Relaxed structures: P-3m1 BaMg2P2(0001) on Pm-3m SrTiO3(110)

5 cells of BaMg2P2(0001) on 4 of SrTiO3(110), with [1-100] along [001]; the film is strained by +3.6% and +1.5% in the plane and −1.3% along its normal. The learned potential PET-MAD placed the film on the substrate, for up to three pairs of terminations. DFT then relaxed up to 6 Å on each side of the interface, with the rest of the substrate held and the rest of the film rigid, and the same atoms of each slab alone.

The interface (15 Ba, 30 Mg, 84 O, 30 P, 28 Sr and 28 Ti atoms), relaxed in r2SCAN+rVV10:
215
Lattice="-7.804 0 0 -3.902 -11.0365 0 0 0 56" pbc="T T F"
O -9.752 -6.598 7.504
O -5.85 -6.598 7.504
O -5.85 -1.08 7.504
O -1.948 -1.08 7.504
O -7.802 -8.435 8.41
O -3.9 -8.435 8.41
O -7.802 -2.916 8.41
O -3.9 -2.916 8.41
Ti -9.754 -8.003 8.533
Ti -5.852 -8.003 8.533
Ti -5.852 -2.485 8.533
Ti -1.95 -2.485 8.533
Sr -7.802 -10.961 8.586
Sr -3.901 -10.961 8.586
Sr -7.802 -5.443 8.586
Sr -3.901 -5.443 8.586
O -9.754 -9.834 9.823
O -5.852 -9.834 9.823
O -5.852 -4.316 9.823
O -1.95 -4.316 9.823
O -9.755 -7.072 10.083
O -5.854 -7.072 10.083
O -5.854 -1.554 10.083
O -1.952 -1.554 10.083
Ti -9.753 -10.971 11.31
Ti -5.851 -10.971 11.31
O -7.804 -5.535 11.318
Ti -5.851 -5.453 11.31
O -3.902 -5.535 11.318
Ti -1.949 -5.453 11.31
O -7.804 -0.017 11.318
O -3.902 -0.017 11.318
Sr -7.803 -8.243 11.356
Sr -3.901 -8.243 11.356
Sr -7.803 -2.725 11.356
Sr -3.901 -2.725 11.356
O -9.755 -9.657 12.703
O -5.853 -9.657 12.703
O -9.755 -6.898 12.703
O -5.853 -6.898 12.703
O -5.853 -4.139 12.703
O -1.951 -4.139 12.703
O -5.853 -1.38 12.703
O -1.951 -1.38 12.703
Ti -9.755 -8.277 14.082
O -7.804 -8.277 14.082
Ti -5.853 -8.277 14.082
O -3.902 -8.277 14.082
Sr -7.804 -5.518 14.082
Sr -3.902 -5.518 14.082
O -7.804 -2.759 14.082
Ti -5.853 -2.759 14.082
O -3.902 -2.759 14.082
Ti -1.951 -2.759 14.082
Sr -3.902 0 14.082
Sr 0 0 14.082
O -9.755 -9.657 15.462
O -5.853 -9.657 15.462
O -9.755 -6.898 15.462
O -5.853 -6.898 15.462
O -5.853 -4.139 15.462
O -1.951 -4.139 15.462
O -5.853 -1.38 15.462
O -1.951 -1.38 15.462
Sr -7.804 -8.277 16.841
Sr -3.902 -8.277 16.841
O -7.804 -5.518 16.841
Ti -5.853 -5.518 16.841
O -3.902 -5.518 16.841
Ti -1.951 -5.518 16.841
Sr -7.804 -2.759 16.841
Sr -3.902 -2.759 16.841
Ti -5.853 0 16.841
O -3.902 0 16.841
Ti -1.951 0 16.841
O 0 0 16.841
O -9.755 -9.657 18.221
O -5.853 -9.657 18.221
O -9.755 -6.898 18.221
O -5.853 -6.898 18.221
O -5.853 -4.139 18.221
O -1.951 -4.139 18.221
O -5.853 -1.38 18.221
O -1.951 -1.38 18.221
Ti -9.755 -8.277 19.601
O -7.804 -8.277 19.601
Ti -5.853 -8.277 19.601
O -3.902 -8.277 19.601
Sr -7.804 -5.518 19.601
Sr -3.902 -5.518 19.601
O -7.804 -2.759 19.601
Ti -5.853 -2.759 19.601
O -3.902 -2.759 19.601
Ti -1.951 -2.759 19.601
Sr -3.902 0 19.601
Sr 0 0 19.601
O -9.78 -6.858 20.907
O -5.826 -6.879 20.917
O -1.947 -1.36 20.919
O -5.855 -1.336 20.901
O -9.741 -9.605 21.086
O -5.864 -9.624 21.061
O -5.867 -4.101 21.064
O -1.932 -4.111 21.064
Sr -7.777 -8.277 22.329
Sr -3.926 -8.308 22.27
O -7.807 -5.632 22.319
Ti -9.75 -5.523 22.343
Sr -7.799 -2.76 22.275
Sr -3.912 -2.73 22.254
Ti -9.754 -11.024 22.397
Ti -5.861 -10.991 22.402
Ti -5.868 -5.495 22.394
O -3.891 -5.497 22.365
O -3.904 -0.051 22.351
O -7.798 -0.005 22.355
O -9.848 -7.197 23.523
O -5.746 -7.148 23.544
O -5.885 -1.67 23.485
O -1.909 -1.598 23.539
O -5.919 -4.472 23.943
O -9.728 -10.019 24.015
O -5.877 -9.949 23.956
O -1.875 -4.496 23.964
O -3.915 -2.998 24.876
Ti -1.972 -2.737 24.91
O -7.77 -8.35 25.012
Ti -9.78 -8.236 24.982
Ti -5.845 -2.661 24.987
O -3.94 -8.565 25.148
Ti -5.839 -8.079 25.079
Sr -3.865 -5.551 25.08
O -7.771 -2.927 25.066
Sr -7.747 -11.023 25.349
Sr -7.847 -0.129 25.286
Sr -7.862 -5.542 25.39
O -5.8 -1.253 26.129
O -9.828 -6.93 26.202
O -5.797 -6.64 26.196
O -2.038 -1.647 26.309
Mg -1.798 -2.724 28.03
Mg -9.57 -7.397 28.091
Mg -5.667 -5.691 28.065
Mg -5.638 -1.088 28.082
P -8.153 -9.773 28.435
Mg -5.541 -9.686 28.465
P -8.211 -5.193 28.621
P -4.345 -3.293 28.655
P -0.334 -0.789 28.934
P -4.262 -7.584 29.083
Ba -2.975 -5.275 30.822
Ba -6.89 -3.144 30.807
Ba -10.691 -9.732 30.913
Ba -6.918 -7.479 30.923
Ba -3.013 -0.94 30.906
P -5.575 -9.729 32.944
P -9.477 -7.522 32.944
P -5.575 -5.315 32.944
P -1.673 -3.107 32.944
P -5.575 -0.9 32.944
Mg -8.17 -9.73 33.695
Mg -4.268 -7.522 33.695
Mg -8.17 -5.315 33.695
Mg -4.268 -3.108 33.695
Mg -0.366 -0.901 33.695
Mg -5.582 -9.731 35.544
Mg -9.484 -7.524 35.544
Mg -5.582 -5.317 35.544
Mg -1.68 -3.11 35.544
Mg -5.582 -0.902 35.544
P -8.177 -9.731 36.295
P -4.275 -7.524 36.295
P -8.177 -5.316 36.295
P -4.275 -3.109 36.295
P -0.373 -0.902 36.295
Ba -10.779 -9.731 38.363
Ba -6.877 -7.524 38.363
Ba -2.975 -5.316 38.363
Ba -6.877 -3.109 38.363
Ba -2.975 -0.902 38.363
P -5.575 -9.729 40.427
P -9.477 -7.522 40.427
P -5.575 -5.315 40.427
P -1.673 -3.107 40.427
P -5.575 -0.9 40.427
Mg -8.17 -9.73 41.178
Mg -4.268 -7.522 41.178
Mg -8.17 -5.315 41.178
Mg -4.268 -3.108 41.178
Mg -0.366 -0.901 41.178
Mg -5.582 -9.731 43.026
Mg -9.484 -7.524 43.026
Mg -5.582 -5.317 43.026
Mg -1.68 -3.11 43.026
Mg -5.582 -0.902 43.026
P -8.177 -9.731 43.778
P -4.275 -7.524 43.778
P -8.177 -5.316 43.778
P -4.275 -3.109 43.778
P -0.373 -0.902 43.778
Ba -10.775 -9.732 45.823
Ba -6.873 -7.524 45.823
Ba -2.971 -5.317 45.823
Ba -6.873 -3.11 45.823
Ba -2.971 -0.902 45.823
P -5.578 -9.733 47.96
P -9.48 -7.526 47.96
P -5.578 -5.319 47.96
P -1.676 -3.111 47.96
P -5.578 -0.904 47.96
Mg -8.174 -9.73 48.474
Mg -4.272 -7.523 48.474
Mg -8.174 -5.315 48.474
Mg -4.272 -3.108 48.474
Mg -0.37 -0.901 48.474

The strained slab of P-3m1 BaMg2P2(0001) alone (15 Ba, 30 Mg and 30 P atoms), relaxed in r2SCAN+rVV10:
75
Lattice="-7.804 0 0 -3.902 -11.0365 0 0 0 33.6" pbc="T T F"
Mg -5.574 -9.742 6.685
Mg -9.476 -7.534 6.685
Mg -5.574 -5.327 6.685
Mg -1.672 -3.12 6.685
Mg -5.574 -0.912 6.685
P -8.167 -9.742 7.202
P -4.265 -7.535 7.202
P -8.167 -5.328 7.202
P -4.265 -3.12 7.202
P -0.363 -0.913 7.202
Ba -10.772 -9.741 9.339
Ba -6.87 -7.534 9.339
Ba -2.968 -5.327 9.339
Ba -6.87 -3.119 9.339
Ba -2.968 -0.912 9.339
P -5.562 -9.74 11.385
P -9.464 -7.533 11.385
P -5.562 -5.326 11.385
P -1.66 -3.118 11.385
P -5.562 -0.911 11.385
Mg -8.157 -9.741 12.136
Mg -4.255 -7.534 12.136
Mg -8.157 -5.326 12.136
Mg -4.255 -3.119 12.136
Mg -0.353 -0.912 12.136
Mg -5.569 -9.743 13.984
Mg -9.471 -7.535 13.984
Mg -5.569 -5.328 13.984
Mg -1.667 -3.121 13.984
Mg -5.569 -0.913 13.984
P -8.164 -9.742 14.736
P -4.262 -7.535 14.736
P -8.164 -5.327 14.736
P -4.262 -3.12 14.736
P -0.36 -0.913 14.736
Ba -10.766 -9.742 16.803
Ba -6.864 -7.535 16.803
Ba -2.962 -5.327 16.803
Ba -6.864 -3.12 16.803
Ba -2.962 -0.913 16.803
P -5.562 -9.74 18.868
P -9.464 -7.533 18.868
P -5.562 -5.326 18.868
P -1.66 -3.118 18.868
P -5.562 -0.911 18.868
Mg -8.157 -9.741 19.619
Mg -4.255 -7.534 19.619
Mg -8.157 -5.326 19.619
Mg -4.255 -3.119 19.619
Mg -0.353 -0.912 19.619
Mg -5.569 -9.743 21.467
Mg -9.471 -7.535 21.467
Mg -5.569 -5.328 21.467
Mg -1.667 -3.121 21.467
Mg -5.569 -0.913 21.467
P -8.164 -9.742 22.219
P -4.262 -7.535 22.219
P -8.164 -5.327 22.219
P -4.262 -3.12 22.219
P -0.36 -0.913 22.219
Ba -10.762 -9.743 24.263
Ba -6.86 -7.535 24.263
Ba -2.958 -5.328 24.263
Ba -6.86 -3.121 24.263
Ba -2.958 -0.914 24.263
P -5.565 -9.745 26.4
P -9.467 -7.537 26.4
P -5.565 -5.33 26.4
P -1.663 -3.123 26.4
P -5.565 -0.915 26.4
Mg -8.161 -9.741 26.915
Mg -4.259 -7.534 26.915
Mg -8.161 -5.327 26.915
Mg -4.259 -3.119 26.915
Mg -0.357 -0.912 26.915
